Relaxed structures from a DFT study of P on Y's site in YAl3N4 (Cm)

They can include metastable forms and reference structures, such as a clean host or a free molecule. Learned potentials proposed many of the starting structures, and made any amorphous part.

A periodic cell (Al27N36PY8, charge +2), relaxed in r2SCAN:
72
Lattice="0 -9.8123 0 9.1326 0 5.0285 -8.6343 -4.9061 5.0669" pbc="T T T"
N 0.111 -8.522 1.048
N 0.109 -1.282 1.045
N 0.15 -4.905 1.294
Al 1.874 -8.25 2.026
Al 1.873 -1.56 2.023
Al 1.846 -4.906 2.071
Al -1.364 -11.373 2.377
Al -1.362 -8.245 2.381
Al -1.346 -4.904 2.386
N -1.182 -6.59 3.33
N -1.182 -3.215 3.329
N -1.202 -9.811 3.401
N 4.702 -4.907 3.416
N 4.798 -8.198 3.487
N 4.796 -1.617 3.484
N 1.285 -8.186 3.852
N 1.287 -4.904 3.933
N 1.285 -1.625 3.85
N -4.639 -9.81 3.96
N -4.661 -6.506 4.008
N -4.661 -3.303 4.008
Al 0.404 -9.812 4.428
Al 0.416 -6.549 4.398
Al 0.416 -3.26 4.397
Al -5.522 -11.446 4.488
Al -5.522 -8.177 4.488
Al 6.38 -8.131 4.533
Al 6.32 -4.906 4.45
Al 6.378 -1.68 4.531
Al -5.541 -4.906 4.611
Y -2.697 -9.813 5.034
P 9.098 -9.807 5.034
Y 3.208 -8.143 5.037
Y -2.665 -6.512 5.039
Y -2.666 -3.302 5.038
Y 3.208 -1.668 5.038
Y -8.616 -11.491 5.058
Y -8.616 -8.132 5.059
Y 3.204 -4.907 5.057
N 3.329 -9.812 6.344
N -2.574 -11.472 6.369
N -2.575 -8.155 6.369
N -5.866 -11.483 6.514
N 0.094 -9.811 6.47
N 6.007 -8.169 6.498
N -5.868 -8.139 6.514
N 0.124 -6.548 6.51
N 3.287 -6.506 6.466
N -2.468 -4.907 6.483
N 5.995 -4.904 6.493
N 0.124 -3.264 6.511
N 3.285 -3.306 6.467
N 6.005 -1.639 6.496
N -5.733 -4.905 6.578
Al -0.868 -11.442 7.125
Al 5.026 -9.809 7.117
Al -0.868 -8.182 7.125
Al 5.027 -6.516 7.156
Al -0.748 -4.906 7.156
Al 5.026 -3.294 7.157
Al 1.801 -13.034 7.55
Al -4.028 -11.47 7.515
Al 1.858 -9.813 7.474
Al -4.029 -8.157 7.514
Al 1.803 -6.59 7.547
Al -3.986 -4.906 7.55
N 1.985 -11.417 8.494
N 1.984 -8.208 8.494
N 1.694 -4.909 8.896
N -1.397 -11.43 9.008
N -1.398 -8.193 9.008
N -1.034 -4.906 9.24

A periodic cell (Al27N36PY8), relaxed in r2SCAN:
72
Lattice="0 -9.8123 0 9.1326 0 5.0285 -8.6343 -4.9061 5.0669" pbc="T T T"
Y -0.003 -6.659 0.015
Y -0.003 -3.152 0.013
P 0.062 -9.815 0.17
N 0.3 -8.489 1.217
N 0.148 -4.903 1.233
N 0.301 -1.326 1.224
Al 1.838 -4.905 2.032
Al 2.001 -8.257 2.091
Al 2.002 -1.555 2.091
Al -1.297 -8.252 2.369
Al -1.321 -4.902 2.364
Al -1.298 -1.552 2.373
N -1.138 -6.583 3.293
N -1.138 -3.223 3.297
N -1.203 -9.808 3.427
N 4.713 -4.907 3.407
N 4.613 -8.081 3.461
N 4.615 -1.731 3.461
N 1.297 -8.184 3.918
N 1.295 -4.905 3.912
N 1.296 -1.627 3.918
N -4.637 -9.81 3.969
N -4.674 -6.531 3.981
N -4.673 -3.277 3.982
Al 6.273 -8.173 4.424
Al 0.423 -6.544 4.416
Al 6.332 -4.905 4.429
Al 0.424 -3.265 4.417
Al 6.274 -1.636 4.425
Al -5.542 -11.44 4.483
Al 0.413 -9.811 4.453
Al -5.544 -8.181 4.483
Al -5.502 -4.905 4.656
Y -2.682 -6.587 4.934
Y -2.681 -3.231 4.939
Y 3.216 -4.905 5.028
Y 3.178 -11.476 5.096
Y -2.7 -9.814 5.058
Y 3.178 -8.144 5.096
N -2.568 -4.911 6.172
N -2.578 -11.473 6.383
N 3.34 -9.81 6.405
N -2.578 -8.156 6.381
N -5.845 -11.446 6.493
N 0.086 -9.812 6.488
N -5.844 -8.176 6.495
N 6.021 -8.17 6.491
N 0.096 -6.526 6.514
N 3.274 -6.476 6.469
N 5.998 -4.903 6.491
N 0.097 -3.288 6.518
N 3.275 -3.333 6.471
N 6.024 -1.639 6.49
N -5.63 -4.905 6.614
Al -0.876 -11.461 7.139
Al 5.058 -9.81 7.121
Al -0.877 -8.163 7.137
Al 5.021 -6.52 7.138
Al -0.935 -4.907 7.095
Al 5.022 -3.288 7.14
Al -4.072 -11.437 7.49
Al 1.838 -9.813 7.507
Al -4.071 -8.188 7.489
Al 1.799 -13.1 7.59
Al 1.799 -6.523 7.587
Al -3.755 -4.905 7.644
N 1.958 -11.436 8.5
N 1.958 -8.189 8.497
N -1.927 -4.904 8.709
N 1.811 -4.905 8.9
N -1.415 -11.451 9.009
N -1.416 -8.17 9.008

A periodic cell (Al27N36PY8, charge +1, atomic moments summing to 0.7 μB), relaxed in r2SCAN:
72
Lattice="0 -9.8123 0 9.1326 0 5.0285 -8.6343 -4.9061 5.0669" pbc="T T T"
P 0.085 -9.811 0.126
N 0.229 -8.491 1.156
N 0.227 -1.319 1.156
N 0.147 -4.905 1.254
Al 1.839 -4.905 2.047
Al 1.934 -8.237 2.066
Al 1.934 -1.573 2.065
Al -1.337 -8.25 2.369
Al -1.334 -4.904 2.37
Al -1.337 -1.557 2.369
N -1.162 -6.589 3.308
N -1.163 -3.219 3.307
N -1.201 -9.81 3.411
N 4.701 -8.164 3.448
N 4.696 -4.907 3.416
N 4.701 -1.649 3.447
N 1.3 -8.183 3.893
N 1.284 -4.905 3.917
N 1.3 -1.628 3.893
N -4.645 -9.81 3.964
N -4.661 -6.52 3.997
N -4.662 -3.289 3.997
Al 0.411 -9.811 4.441
Al 6.326 -8.18 4.448
Al 0.416 -6.548 4.408
Al 6.318 -4.906 4.438
Al 0.416 -3.262 4.407
Al 6.327 -1.631 4.448
Al -5.537 -11.444 4.485
Al -5.537 -8.178 4.486
Al -5.519 -4.906 4.62
Y -2.703 -9.814 5.039
Y 9.122 -6.624 5.026
Y -2.668 -6.548 4.991
Y 3.199 -4.906 5.046
Y -2.668 -3.267 4.991
Y 9.124 -3.185 5.026
Y 3.204 -8.145 5.069
Y 3.204 -1.664 5.069
N -2.556 -4.908 6.343
N -2.581 -11.468 6.372
N 3.328 -9.811 6.376
N -2.581 -8.16 6.372
N -5.851 -11.462 6.506
N 0.089 -9.811 6.476
N -5.852 -8.16 6.508
N 6.006 -8.171 6.487
N 0.099 -6.535 6.504
N 3.274 -6.492 6.472
N 5.993 -4.903 6.494
N 0.099 -3.277 6.505
N 3.273 -3.319 6.472
N 6.007 -1.637 6.486
N -5.71 -4.905 6.581
Al -0.877 -11.448 7.129
Al 5.038 -9.81 7.119
Al -0.877 -8.176 7.13
Al 5.022 -6.52 7.145
Al -0.868 -4.906 7.136
Al 5.022 -3.288 7.147
Al -4.053 -11.455 7.5
Al 1.842 -9.812 7.493
Al -4.052 -8.169 7.501
Al -3.981 -4.906 7.536
Al 1.787 -13.064 7.565
Al 1.787 -6.56 7.564
N 1.964 -11.428 8.499
N 1.964 -8.196 8.499
N 1.768 -4.905 8.903
N -1.422 -11.441 9
N -1.422 -8.181 9.001
N -1.481 -4.905 8.955

A periodic cell (Al27N36PY8), relaxed in r2SCAN:
72
Lattice="0 -9.8123 0 9.1326 0 5.0285 -8.6343 -4.9061 5.0669" pbc="T T T"
P -0.729 -9.811 0.692
N 0.132 -8.461 1.178
N 0.142 -4.908 1.242
N 0.129 -1.35 1.183
Al 1.868 -8.268 2.024
Al 1.83 -4.907 2.048
Al 1.868 -1.545 2.027
Al -1.415 -11.346 2.426
Al -1.415 -8.28 2.424
Al -1.335 -4.907 2.382
N -1.206 -6.583 3.349
N -1.204 -3.231 3.349
N 4.72 -4.907 3.42
N 4.771 -8.194 3.479
N 4.774 -1.621 3.477
N -1.238 -9.815 3.555
N 1.274 -8.194 3.873
N 1.27 -4.907 3.91
N 1.277 -1.621 3.876
N -4.656 -9.81 3.963
N -4.624 -6.524 3.997
N -4.623 -3.286 3.998
N 7.511 -9.81 4.177
Al 0.396 -6.556 4.412
Al 0.399 -3.257 4.412
Al -5.517 -11.463 4.469
Al 0.39 -9.814 4.485
Al -5.519 -8.16 4.469
Al 6.344 -8.141 4.533
Al -5.626 -4.906 4.491
Al 6.342 -4.906 4.465
Al 6.348 -1.67 4.531
Y -8.588 -11.557 5.039
Y 3.19 -8.164 5.034
Y -8.588 -8.065 5.044
Y 3.194 -4.907 5.034
Y 3.193 -1.649 5.034
Y -2.756 -9.816 5.101
Y -2.656 -6.497 5.067
Y -2.654 -3.318 5.066
N -2.564 -11.489 6.403
N 3.324 -9.812 6.357
N -2.564 -8.142 6.402
N 3.337 -6.533 6.385
N 3.338 -3.28 6.386
N -5.851 -11.479 6.522
N 0.107 -9.812 6.516
N -5.853 -8.145 6.522
N 5.951 -8.144 6.515
N 0.132 -6.563 6.475
N -2.428 -4.908 6.527
N 6.01 -4.904 6.489
N 0.132 -3.249 6.476
N 5.954 -1.664 6.515
N -5.721 -4.907 6.558
Al -0.843 -11.457 7.134
Al 5.013 -9.81 7.125
Al -0.843 -8.167 7.134
Al 5.028 -6.517 7.145
Al 5.03 -3.292 7.147
Al -0.671 -4.906 7.218
Al -4.035 -11.471 7.524
Al 1.869 -9.812 7.501
Al -4.035 -8.155 7.524
Al 1.868 -6.502 7.532
Al -3.985 -4.907 7.54
Al 1.869 -3.31 7.532
N 2.007 -11.446 8.469
N 2.005 -8.18 8.469
N 1.917 -4.907 8.508
N -1.398 -11.448 9.021
N -1.396 -8.176 9.021

A periodic cell (Al54N72PY17, charge +2), relaxed in r2SCAN:
144
Lattice="-6.4205 -3.2708 -10.0826 -5.9223 -11.4476 0.0128 -11.8446 6.5415 0.0256" pbc="T T T"
Y -12.316 -11.493 -10.054
P -6.439 -3.27 -10.073
Y -18.228 0.043 -10.052
Y -18.273 -9.802 -10.048
N -12.223 -13.436 -9.024
N -18.148 1.985 -9.018
N -12.18 -9.832 -8.74
N -18.101 -8.162 -8.7
N -12.19 -6.548 -8.721
N -18.134 -4.902 -8.701
N -12.205 -3.278 -8.734
N -18.106 -1.614 -8.732
N -12.204 -0.007 -8.728
N -15.444 -9.811 -8.603
N -9.521 -8.186 -8.624
N -15.44 -6.536 -8.602
N -21.42 -4.94 -8.597
N -9.516 -4.901 -8.632
N -15.45 -3.27 -8.611
N -9.52 -1.643 -8.636
N -15.499 0.033 -8.62
N -21.296 -8.175 -8.537
Al -10.483 -9.812 -7.982
Al -16.395 -8.167 -7.965
Al -22.297 -6.614 -8.013
Al -10.488 -6.556 -7.983
Al -16.413 -4.906 -7.972
Al -10.512 -3.276 -7.986
Al -16.405 -1.638 -7.976
Al -10.496 0.01 -7.989
Al -16.381 1.71 -8.039
Al -7.764 -4.828 -7.713
Al -7.77 -1.715 -7.713
Al -13.674 -9.813 -7.646
Al -19.547 -8.171 -7.553
Al -13.677 -6.545 -7.613
Al -19.605 -4.906 -7.582
Al -13.686 -3.28 -7.616
Al -19.599 -1.629 -7.639
Al -13.682 -0.001 -7.607
N -13.493 -11.521 -6.762
N -7.576 -6.469 -6.777
N -7.622 -3.27 -6.681
N -13.55 -8.198 -6.614
N -19.479 -6.53 -6.562
N -13.558 -4.915 -6.61
N -19.489 -3.245 -6.602
N -13.573 -1.639 -6.624
N -13.534 1.627 -6.613
N -5.131 -1.651 -6.235
N -16.992 1.658 -6.225
N -11.026 -9.822 -6.112
N -16.961 -8.173 -6.085
N -11.025 -6.548 -6.106
N -16.973 -4.897 -6.093
N -11.056 -3.277 -6.121
N -16.957 -1.627 -6.106
N -11.03 -0.012 -6.114
Al -11.917 -11.461 -5.673
Al -6.015 -3.264 -5.657
Al -17.84 0.018 -5.658
Al -11.923 -8.183 -5.592
Al -17.849 -6.535 -5.569
Al -11.939 -4.918 -5.592
Al -17.853 -3.259 -5.599
Al -11.946 -1.64 -5.602
Al -11.922 1.624 -5.584
Y -9.056 -6.537 -5.085
Y -9.124 -3.268 -5.05
Y -9.066 0.003 -5.099
Y -15.073 1.635 -5.051
Y -9.151 -13.049 -5.003
Y -9.109 -9.84 -4.976
Y -15.038 -8.135 -4.977
Y -15.056 -4.91 -4.986
Y -15.042 -1.682 -4.973
N -8.964 -8.157 -3.698
N -8.986 -4.914 -3.711
N -8.979 -1.616 -3.72
N -14.91 0.004 -3.691
N -8.97 1.622 -3.712
N -14.878 3.274 -3.698
N -8.871 -11.459 -3.566
N -14.965 -6.498 -3.564
N -6.308 -6.519 -3.619
N -14.979 -3.324 -3.561
N -6.28 -3.256 -3.603
N -12.269 -1.659 -3.559
N -6.263 -0.007 -3.597
N -12.223 1.623 -3.557
N -12.237 -8.172 -3.533
N -18.116 -6.543 -3.495
N -12.26 -4.912 -3.543
N -18.135 -3.262 -3.508
Al -7.276 -4.893 -2.963
Al -7.272 -1.632 -2.97
Al -7.268 1.633 -2.957
Al -7.264 -8.146 -2.945
Al -13.22 -6.524 -2.888
Al -18.999 -4.91 -2.878
Al -13.23 -3.297 -2.893
Al -13.203 -0.006 -2.938
Al -13.182 3.249 -2.933
Al -10.437 -8.167 -2.567
Al -10.465 -4.914 -2.584
Al -4.498 -3.255 -2.586
Al -10.465 -1.643 -2.596
Al -16.39 0.032 -2.58
Al -4.5 0.001 -2.566
Al -10.454 1.597 -2.591
Al -16.442 -6.601 -2.483
Al -16.459 -3.214 -2.487
N -10.23 -9.83 -1.565
N -10.341 -6.543 -1.576
N -4.402 -4.885 -1.61
N -10.344 -3.273 -1.6
N -16.289 -1.582 -1.556
N -4.31 -1.61 -1.567
N -10.324 -0.021 -1.601
N -10.346 3.214 -1.569
N -16.569 -4.903 -1.156
N -7.8 -8.147 -1.067
N -7.831 -4.899 -1.093
N -7.813 -1.639 -1.098
N -13.756 -0.012 -1.063
N -7.816 1.634 -1.083
N -13.72 3.25 -1.055
N -13.823 -6.51 -1.019
N -13.826 -3.301 -1.02
N -1.509 0.003 -0.852
Al -8.724 -6.521 -0.558
Al -8.723 -3.266 -0.574
Al -8.711 -0.01 -0.573
Al -8.724 3.252 -0.554
Al -8.656 -9.765 -0.5
Al -2.733 -1.679 -0.506
Al -14.658 -1.623 -0.538
Al -14.637 1.623 -0.548
Al -14.686 -4.904 -0.412
Y -5.906 -4.911 0.003
Y -11.845 -3.263 0.021
Y -5.888 -1.648 -0.001
Y -11.815 0.002 0.015
Y -5.878 1.631 -0.005

A periodic cell (Al54N72PY17), relaxed in r2SCAN:
144
Lattice="-6.4205 -3.2708 -10.0826 -5.9223 -11.4476 0.0128 -11.8446 6.5415 0.0256" pbc="T T T"
Y -12.318 -4.944 -10.063
P -7.154 -3.266 -9.373
N -12.211 -13.383 -8.858
N -18.15 1.933 -8.862
N -12.189 -9.941 -8.763
N -18.142 -1.522 -8.771
N -18.112 -8.148 -8.711
N -12.225 -6.605 -8.736
N -18.143 -4.874 -8.723
N -12.25 -3.282 -8.742
N -12.244 0.026 -8.736
N -15.456 -9.815 -8.601
N -21.302 -8.176 -8.58
N -9.55 -8.2 -8.629
N -15.458 -6.535 -8.603
N -21.399 -4.95 -8.61
N -9.616 -4.941 -8.606
N -15.484 -3.249 -8.616
N -9.618 -1.604 -8.608
N -15.501 0.046 -8.633
Al -10.489 -9.858 -7.992
Al -16.413 -8.169 -7.978
Al -22.3 -6.63 -8
Al -10.53 -6.584 -7.982
Al -16.433 -4.895 -7.982
Al -10.561 -3.275 -7.984
Al -16.445 -1.594 -8.003
Al -10.542 0.028 -7.986
Al -16.402 1.733 -8.037
Al -13.675 -9.87 -7.65
Al -19.579 -8.159 -7.587
Al -13.697 -6.573 -7.622
Al -19.615 -4.897 -7.603
Al -7.848 -4.793 -7.648
Al -13.72 -3.272 -7.623
Al -7.846 -1.751 -7.649
Al -19.617 -1.596 -7.643
Al -13.717 0.022 -7.622
N -13.527 -11.529 -6.696
N -7.636 -6.47 -6.723
N -13.543 -8.233 -6.643
N -19.485 -6.521 -6.586
N -13.575 -4.926 -6.641
N -19.5 -3.235 -6.629
N -13.592 -1.625 -6.64
N -13.555 1.645 -6.621
N -7.665 -3.269 -6.504
N -5.101 -1.66 -6.177
N -16.995 1.662 -6.186
N -11.019 -9.845 -6.113
N -16.98 -8.171 -6.108
N -11.06 -6.561 -6.112
N -16.99 -4.889 -6.116
N -11.102 -3.275 -6.129
N -17.004 -1.608 -6.143
N -11.065 0.001 -6.117
Al -11.922 -11.483 -5.652
Al -6.03 -6.506 -5.679
Al -11.928 -8.211 -5.602
Al -17.858 -6.532 -5.579
Al -11.965 -4.925 -5.606
Al -6.023 -3.261 -5.587
Al -17.87 -3.249 -5.609
Al -11.974 -1.629 -5.609
Al -11.944 1.639 -5.593
Y -9.104 -6.541 -5.059
Y -9.107 -0.023 -5.075
Y -9.107 -13.023 -4.971
Y -9.085 -9.858 -4.968
Y -15.047 -8.188 -5.024
Y -15.068 -4.908 -5.015
Y -9.205 -3.278 -4.979
Y -15.089 -1.626 -5.019
Y -15.078 1.662 -5.046
N -8.96 -8.171 -3.692
N -14.887 -6.552 -3.686
N -8.974 -4.934 -3.671
N -14.894 -3.264 -3.684
N -8.965 -1.619 -3.675
N -14.891 0.031 -3.697
N -8.954 1.601 -3.712
N -14.879 3.286 -3.678
N -12.209 -8.197 -3.552
N -6.299 -6.518 -3.604
N -12.224 -4.914 -3.56
N -18.12 -3.239 -3.563
N -12.226 -1.636 -3.565
N -6.253 -0.017 -3.578
N -12.217 1.634 -3.564
N -8.829 -11.444 -3.519
N -18.111 -6.555 -3.548
N -6.269 -3.263 -3.544
Al -7.245 -8.164 -2.958
Al -7.256 1.62 -2.959
Al -13.196 -6.546 -2.936
Al -7.262 -4.902 -2.943
Al -13.201 -3.275 -2.937
Al -7.257 -1.637 -2.944
Al -13.189 0.006 -2.947
Al -13.166 3.275 -2.942
Al -18.908 -4.901 -2.817
Al -10.438 -8.18 -2.569
Al -10.46 -4.926 -2.565
Al -4.502 -3.259 -2.569
Al -10.458 -1.63 -2.57
Al -16.37 0.021 -2.581
Al -4.489 0.001 -2.557
Al -10.442 1.622 -2.595
Al -16.36 -6.511 -2.537
Al -16.367 -3.296 -2.539
N -10.271 -9.823 -1.563
N -10.336 -6.559 -1.571
N -16.358 -4.902 -1.573
N -4.396 -4.892 -1.603
N -10.339 -3.278 -1.59
N -16.249 -1.606 -1.608
N -4.349 -1.615 -1.565
N -10.327 -0.003 -1.594
N -10.319 3.247 -1.624
N -7.803 -8.172 -1.066
N -13.792 -6.531 -1.078
N -7.83 -4.911 -1.07
N -13.789 -3.277 -1.075
N -7.823 -1.639 -1.073
N -13.746 0.004 -1.074
N -7.817 1.63 -1.087
N -13.73 3.274 -1.053
N -1.614 0.008 -0.831
Al -14.773 -4.901 -0.56
Al -8.722 -3.276 -0.56
Al -14.64 -1.629 -0.575
Al -8.715 -0.001 -0.568
Al -8.719 3.27 -0.593
Al -8.706 -9.771 -0.496
Al -8.718 -6.546 -0.549
Al -2.782 -1.669 -0.502
Al -14.63 1.636 -0.547
Y -5.859 -8.345 -0.024
Y -11.874 -6.509 0.015
Y -5.896 -4.988 0.009
Y -11.863 -3.248 0.012
Y -11.822 0.054 0.018
Y -5.894 1.644 0.01
Y -11.785 3.432 -0.023

A periodic cell (Al54N72PY17, charge +1, atomic moments summing to 0.7 μB), relaxed in r2SCAN:
144
Lattice="-6.4205 -3.2708 -10.0826 -5.9223 -11.4476 0.0128 -11.8446 6.5415 0.0256" pbc="T T T"
Y -12.382 -11.559 -10.065
Y -18.255 -9.81 -10.037
Y -18.248 -6.524 -10.047
Y -18.284 0.11 -10.048
P -18.155 3.265 -9.915
N -12.078 -13.41 -8.91
N -17.992 1.958 -8.888
N -12.173 -9.876 -8.777
N -18.059 -8.163 -8.703
N -12.178 -6.566 -8.735
N -18.093 -4.876 -8.71
N -12.185 -3.285 -8.736
N -18.082 -1.566 -8.75
N -12.168 -0.015 -8.72
N -15.425 -9.817 -8.614
N -9.51 -8.186 -8.63
N -15.423 -6.531 -8.609
N -21.358 -4.926 -8.577
N -9.493 -4.904 -8.645
N -15.429 -3.259 -8.607
N -9.492 -1.651 -8.649
N -15.429 0.023 -8.593
N -21.228 -8.175 -8.512
Al -10.478 -9.823 -8.011
Al -16.36 -8.172 -7.964
Al -22.227 -6.596 -7.979
Al -10.472 -6.548 -8.005
Al -16.385 -4.893 -7.969
Al -10.481 -3.278 -8.005
Al -16.385 -1.62 -7.979
Al -10.457 -0.011 -7.994
Al -16.296 1.691 -7.984
Al -13.655 -9.831 -7.659
Al -7.73 -4.827 -7.711
Al -7.733 -1.723 -7.713
Al -19.497 -8.17 -7.55
Al -13.665 -6.549 -7.625
Al -19.561 -4.89 -7.589
Al -13.662 -3.278 -7.613
Al -19.573 -1.613 -7.645
Al -13.639 -0.008 -7.595
N -13.484 -11.527 -6.762
N -7.553 -6.466 -6.765
N -7.595 -3.275 -6.676
N -13.553 -8.205 -6.64
N -19.426 -6.519 -6.586
N -13.548 -4.92 -6.618
N -19.446 -3.23 -6.623
N -13.545 -1.645 -6.612
N -13.497 1.627 -6.61
N -5.106 -1.649 -6.204
N -16.937 1.649 -6.167
N -11.05 -9.814 -6.147
N -16.934 -8.17 -6.078
N -11.022 -6.546 -6.122
N -16.945 -4.891 -6.087
N -11.037 -3.28 -6.126
N -16.939 -1.625 -6.105
N -11.003 -0.015 -6.108
Al -11.908 -11.465 -5.666
Al -11.93 -8.176 -5.618
Al -17.826 -6.527 -5.557
Al -11.927 -4.915 -5.603
Al -17.838 -3.256 -5.585
Al -5.99 -3.273 -5.645
Al -11.92 -1.642 -5.597
Al -17.821 0.019 -5.639
Al -11.892 1.624 -5.578
Y -9.126 -9.806 -5.053
Y -9.056 -6.533 -5.097
Y -9.104 -3.264 -5.056
Y -9.041 0.013 -5.086
Y -15.014 -8.12 -4.97
Y -20.964 -6.553 -5.015
Y -15.034 -4.905 -4.975
Y -15.029 -1.692 -4.971
Y -15.019 1.615 -5.021
N -8.986 -11.447 -3.71
N -9.002 -8.155 -3.719
N -9.005 -4.914 -3.717
N -8.999 -1.615 -3.718
N -14.921 -0.026 -3.667
N -9.001 1.642 -3.703
N -14.902 3.258 -3.684
N -12.282 -8.155 -3.574
N -6.328 -6.535 -3.614
N -12.276 -4.905 -3.554
N -6.32 -3.27 -3.618
N -12.274 -1.658 -3.557
N -6.33 0.002 -3.626
N -12.241 1.625 -3.555
N -18.154 -6.53 -3.5
N -14.988 -6.487 -3.548
N -18.164 -3.273 -3.514
N -14.991 -3.322 -3.546
Al -7.303 -8.164 -2.958
Al -7.294 -4.902 -2.971
Al -7.286 -1.631 -2.972
Al -7.287 1.641 -2.958
Al -13.234 -6.518 -2.883
Al -19.138 -4.904 -2.899
Al -13.235 -3.291 -2.882
Al -13.21 -0.012 -2.926
Al -13.206 3.259 -2.925
Al -10.488 -8.158 -2.602
Al -10.483 -4.909 -2.593
Al -4.551 -3.27 -2.609
Al -10.478 -1.64 -2.597
Al -16.411 0.006 -2.568
Al -4.546 0.004 -2.611
Al -10.476 1.618 -2.578
Al -16.471 -6.567 -2.463
Al -16.479 -3.244 -2.468
N -10.363 -9.801 -1.621
N -10.366 -6.537 -1.596
N -4.429 -4.899 -1.619
N -10.355 -3.273 -1.605
N -4.434 -1.634 -1.626
N -10.346 -0.015 -1.6
N -16.309 -1.603 -1.529
N -10.374 3.235 -1.545
N -7.854 -8.168 -1.098
N -16.485 -4.906 -1.127
N -7.849 -4.905 -1.103
N -7.843 -1.635 -1.104
N -13.77 -0.007 -1.059
N -1.965 0.005 -1.134
N -7.85 1.639 -1.088
N -13.765 3.267 -1.066
N -13.799 -6.521 -1.012
N -13.8 -3.287 -1.01
Al -8.736 -9.825 -0.597
Al -8.74 -6.538 -0.581
Al -8.733 -3.27 -0.584
Al -2.806 -1.618 -0.602
Al -8.731 -0.005 -0.576
Al -14.657 1.637 -0.562
Al -14.665 -1.624 -0.523
Al -8.738 3.261 -0.54
Al -14.644 -4.903 -0.398
Y -5.924 -4.935 -0.008
Y -5.921 -1.654 -0.003
Y -11.83 0.035 0.018
Y -5.918 1.629 -0.001

A periodic cell (Al27N36PY8), relaxed in r2SCAN:
72
Lattice="0 -9.8123 0 9.1326 0 5.0285 -8.6343 -4.9061 5.0669" pbc="T T T"
N 0.334 -8.53 1.036
N 0.335 -1.284 1.038
N 0.176 -4.906 1.221
N 3.115 -9.814 1.767
Al 1.858 -4.907 2.032
Al 2.012 -8.243 2.084
Al 2.013 -1.572 2.086
Al -1.288 -8.273 2.302
Al -1.32 -4.905 2.324
Al -1.291 -1.539 2.299
N -1.13 -6.598 3.237
N -1.131 -3.211 3.236
N -1.159 -9.813 3.359
N 4.715 -4.91 3.415
N 4.71 -8.07 3.504
N 4.712 -1.744 3.503
N -4.663 -9.81 3.945
N 6.922 -9.814 3.912
N 1.307 -8.185 3.863
N 1.314 -4.906 3.904
N 1.307 -1.631 3.866
N -4.622 -6.493 4.064
N -4.621 -3.317 4.065
Al 0.429 -9.813 4.413
Al 0.427 -6.559 4.367
Al 6.337 -4.905 4.421
Al 0.426 -3.255 4.369
Al -5.523 -11.467 4.482
Al -5.525 -8.157 4.486
Al 6.326 -8.161 4.488
Al 6.328 -1.656 4.486
Al -5.359 -4.906 4.905
Y -2.704 -9.815 4.971
Y -2.562 -6.542 5.021
Y 3.236 -4.908 5.049
Y -2.561 -3.276 5.024
Y 3.193 -8.127 5.066
P -7.79 -4.907 5.105
Y 3.198 -1.684 5.066
N -2.589 -11.431 6.35
N -2.59 -8.202 6.35
N 3.343 -9.813 6.354
N 0.058 -6.619 6.369
N -2.46 -4.911 6.365
N 0.053 -3.201 6.374
N -5.83 -11.457 6.497
N 0.109 -9.816 6.455
N -5.827 -8.17 6.502
N 6.014 -8.157 6.52
N 3.274 -6.488 6.49
N 5.988 -4.905 6.487
N 3.27 -3.325 6.492
N 6.013 -1.657 6.518
Al -0.881 -11.424 7.095
Al 5.047 -9.812 7.101
Al -0.88 -8.205 7.093
Al 5.019 -6.508 7.187
Al 5.017 -3.304 7.188
Al -0.743 -4.91 7.311
Al 1.689 -13.066 7.462
Al -4.044 -11.438 7.495
Al 1.863 -9.814 7.483
Al -4.042 -8.191 7.5
Al 1.691 -6.562 7.457
Al -3.732 -4.907 7.729
N 1.048 -4.909 8.425
N 1.973 -11.456 8.467
N 1.975 -8.171 8.465
N -1.397 -11.433 8.983
N -1.39 -8.193 8.981
Y 0.511 -11.544 10.068
Y 0.514 -8.079 10.07

A periodic cell (Al27N36PY8), relaxed in r2SCAN:
72
Lattice="0 -9.8123 0 9.1326 0 5.0285 -8.6343 -4.9061 5.0669" pbc="T T T"
P -0.024 -9.836 0.222
N 0.016 -8.469 1.252
N 0.135 -4.903 1.262
N -0.001 -1.364 1.281
Al 1.827 -8.268 2.032
Al 1.822 -1.55 2.038
Al 1.829 -4.904 2.07
Al -1.351 -4.906 2.393
Al -1.416 -11.396 2.483
Al -1.404 -8.235 2.469
N -1.212 -6.558 3.374
N 4.691 -4.907 3.443
N -1.221 -3.261 3.387
N -1.276 -9.81 3.51
N 4.833 -8.208 3.461
N 4.831 -1.608 3.462
N 1.241 -8.195 3.869
N 1.289 -4.906 3.933
N 1.239 -1.619 3.876
N -4.672 -9.807 3.963
N -4.618 -6.538 3.966
N -4.625 -3.265 3.967
N 7.55 -9.816 4.228
Al -5.639 -4.905 4.346
Al 0.398 -6.55 4.419
Al 0.394 -3.263 4.424
Al -5.53 -11.459 4.46
Al 0.358 -9.812 4.469
Al -5.529 -8.155 4.46
Al 6.409 -8.174 4.549
Al 6.339 -4.907 4.466
Al 6.405 -1.641 4.55
Y 3.202 -11.392 4.943
Y 3.204 -8.223 4.945
Y -8.587 -11.554 5.059
Y -2.776 -9.813 5.091
Y -8.586 -8.066 5.056
Y -2.667 -6.496 5.075
Y 3.2 -4.901 5.126
Y -2.68 -3.317 5.082
N 3.413 -6.661 6.301
N 3.41 -3.141 6.301
N -2.569 -11.471 6.403
N 3.335 -9.807 6.351
N -2.57 -8.153 6.402
N 0.125 -6.585 6.45
N -5.878 -11.49 6.52
N 0.098 -9.81 6.498
N 6.027 -8.194 6.523
N -5.876 -8.132 6.521
N -5.753 -4.909 6.542
N -2.406 -4.909 6.52
N 6.005 -4.902 6.484
N 0.126 -3.224 6.451
N 6.022 -1.617 6.527
Al -0.848 -11.445 7.131
Al 5.02 -9.809 7.123
Al -0.848 -8.177 7.133
Al 5.063 -6.562 7.118
Al 5.058 -3.243 7.121
Al -0.647 -4.904 7.204
Al 1.901 -6.573 7.402
Al 1.899 -3.225 7.402
Al -4.026 -11.469 7.542
Al 1.873 -9.805 7.483
Al -4.027 -8.155 7.542
Al -3.967 -4.908 7.525
N 2.116 -4.897 8.079
N 1.991 -11.441 8.459
N 1.994 -8.17 8.459
N -1.383 -11.442 9.023
N -1.385 -8.183 9.025
